Relaxed structures: Si0.75Ge0.25/Ge0.9375Sn0.0625 on Si0.75Ge0.25(001)

Each layer is strained to the substrate's lattice, and an alloy is one quasirandom cell.

A superlattice of the two layers (Ge57Si37Sn2), relaxed in r2SCAN:
96
Lattice="7.7584 0 0 0 7.7584 0 0 0 34.0534" pbc="T T T"
Si 3.849 3.885 0.634
Si 0.031 3.888 0.666
Si 3.881 7.756 0.662
Si 7.757 7.753 0.707
Si 5.802 0.014 2.027
Si 1.95 3.889 2.031
Ge 5.809 3.866 2.004
Si 1.956 7.751 2.032
Si 1.972 1.939 3.371
Si 5.785 1.923 3.39
Si 1.951 5.822 3.404
Ge 5.808 5.839 3.436
Ge 0.001 1.932 4.734
Si 3.875 1.957 4.764
Si 0.033 5.828 4.773
Si 3.846 5.802 4.804
Si 3.854 3.87 6.147
Ge 3.876 0.01 6.174
Ge 0.026 3.896 6.162
Ge 0.003 7.743 6.192
Si 1.967 3.853 7.546
Si 1.944 0.027 7.569
Ge 5.789 3.882 7.565
Si 5.815 7.757 7.588
Si 1.944 1.941 8.921
Si 5.815 1.921 8.949
Ge 1.947 5.818 8.926
Si 5.811 5.84 8.956
Si 0.011 1.94 10.282
Si 3.868 1.934 10.29
Si 3.895 5.826 10.318
Si 7.742 5.821 10.31
Si 0.023 3.872 11.64
Si 3.856 3.876 11.636
Si 0.007 0.009 11.653
Si 3.871 0.006 11.66
Si 5.818 0.028 12.992
Si 1.942 3.881 13.016
Ge 5.816 3.851 13.006
Si 1.939 7.757 13.021
Si 1.961 1.939 14.366
Si 5.795 1.907 14.389
Si 1.937 5.819 14.383
Ge 5.821 5.853 14.398
Ge 0.002 1.93 15.749
Si 3.875 1.928 15.742
Si 0.026 5.827 15.765
Si 3.853 5.828 15.754
Ge 3.885 3.88 17.126
Ge 7.75 3.903 17.165
Ge 0.013 7.732 17.195
Ge 3.866 7.756 17.16
Ge 1.95 3.882 18.578
Ge 5.806 3.889 18.616
Ge 5.808 7.747 18.622
Ge 1.95 7.753 18.647
Ge 1.954 1.97 20.043
Ge 5.805 1.941 20.06
Ge 1.946 5.784 20.064
Ge 5.809 5.816 20.094
Ge 0.013 1.962 21.472
Ge 3.866 1.961 21.527
Ge 0.014 5.791 21.527
Ge 3.861 5.792 21.543
Ge 0.074 0.027 22.894
Ge 3.794 0.002 22.94
Ge 7.755 3.845 22.993
Ge 3.882 3.872 23.035
Ge 1.914 0.029 24.448
Sn 5.833 0.02 24.477
Ge 5.838 3.842 24.483
Ge 1.921 3.856 24.468
Ge 1.861 5.826 25.866
Ge 1.938 1.941 25.97
Ge 5.917 5.72 25.967
Ge 5.812 2.02 26.072
Ge 0.02 1.959 27.47
Ge 3.852 1.966 27.49
Ge 0.035 5.799 27.453
Sn 3.862 5.804 27.462
Ge 0.034 3.881 28.944
Ge 0 7.757 28.902
Ge 3.885 0.086 28.999
Ge 3.851 3.805 29.046
Ge 1.918 0.016 30.396
Ge 5.846 0.021 30.41
Ge 5.847 3.864 30.411
Ge 1.914 3.864 30.466
Ge 5.826 5.821 31.849
Ge 1.91 1.918 31.888
Ge 5.851 1.942 31.888
Ge 1.932 5.84 31.859
Ge 3.875 1.932 33.309
Ge 0 5.832 33.328
Ge 3.879 5.828 33.302
Ge 0.006 1.93 33.369
